Relaxed crystal structures

Mg2Zr4Pt4Sn5 (R3m), relaxed in r2SCAN:
{"group": "R3m", "cell": {"a": 4.52, "c": 56.935}, "sites": [["Sn", "3a", 0, 0, 0], ["Sn", "3a", 0, 0, 0.397], ["Sn", "3a", 0, 0, 0.795], ["Sn", "3a", 0, 0, 0.1927], ["Sn", "3a", 0, 0, 0.5922], ["Zr", "3a", 0, 0, 0.6979], ["Zr", "3a", 0, 0, 0.0961], ["Zr", "3a", 0, 0, 0.4941], ["Zr", "3a", 0, 0, 0.892], ["Pt", "3a", 0, 0, 0.0488], ["Pt", "3a", 0, 0, 0.4457], ["Pt", "3a", 0, 0, 0.8435], ["Pt", "3a", 0, 0, 0.2403], ["Mg", "3a", 0, 0, 0.9479], ["Mg", "3a", 0, 0, 0.645]]}

LiScZr4Pt4Sn5 (R3m), relaxed in r2SCAN:
{"group": "R3m", "cell": {"a": 4.499, "c": 55.202}, "sites": [["Sn", "3a", 0, 0, 0], ["Sn", "3a", 0, 0, 0.4008], ["Sn", "3a", 0, 0, 0.8011], ["Sn", "3a", 0, 0, 0.2011], ["Sn", "3a", 0, 0, 0.6022], ["Zr", "3a", 0, 0, 0.7009], ["Zr", "3a", 0, 0, 0.1009], ["Zr", "3a", 0, 0, 0.5011], ["Zr", "3a", 0, 0, 0.9013], ["Pt", "3a", 0, 0, 0.0511], ["Pt", "3a", 0, 0, 0.4508], ["Pt", "3a", 0, 0, 0.851], ["Pt", "3a", 0, 0, 0.2508], ["Sc", "3a", 0, 0, 0.3004], ["Li", "3a", 0, 0, 0.6511]]}

ZrSiO4 (Cmcm), relaxed in r2SCAN:
{"group": "Cmcm", "cell": {"a": 5.452, "b": 8.088, "c": 6.751}, "sites": [["Zr", "4a", 0, 0, 0], ["Si", "4c", 0, 0.3547, 0.25], ["O", "8f", 0, 0.245, 0.0524], ["O", "8g", 0.2511, 0.4707, 0.25]]}

HfZrO4 (I-4m2), relaxed in r2SCAN:
{"group": "I-4m2", "cell": {"a": 4.003, "c": 31.868}, "sites": [["Zr", "2a", 0, 0, 0], ["Zr", "4f", 0, 0.5, 0.0842], ["Hf", "4e", 0, 0, 0.3324], ["Hf", "2d", 0, 0.5, 0.75], ["O", "4e", 0, 0, 0.0677], ["O", "4f", 0, 0.5, 0.1519], ["O", "4f", 0, 0.5, 0.0165], ["O", "4e", 0, 0, 0.3992], ["O", "4e", 0, 0, 0.2657], ["O", "4f", 0, 0.5, 0.8168]]}

HfZrO4 (Pmma), relaxed in PBE0:
{"group": "Pmma", "cell": {"a": 3.996, "b": 3.996, "c": 10.626}, "sites": [["Zr", "2e", 0.25, 0, 0.1258], ["Hf", "2f", 0.25, 0.5, 0.3758], ["O", "2e", 0.25, 0, 0.3278], ["O", "2e", 0.25, 0, 0.9239], ["O", "2f", 0.25, 0.5, 0.5762], ["O", "2f", 0.25, 0.5, 0.1755]]}

ZrTiO4 (C2), relaxed in r2SCAN:
{"group": "C2", "cell": {"a": 5.538, "b": 5.551, "c": 5.732, "beta": 118.17}, "sites": [["Zr", "2a", 0, 0.005, 0], ["Ti", "2b", 0, 0.2894, 0.5], ["O", "4c", 0.2197, 0.0111, 0.4294], ["O", "4c", 0.1924, 0.2582, 0.8883]]}
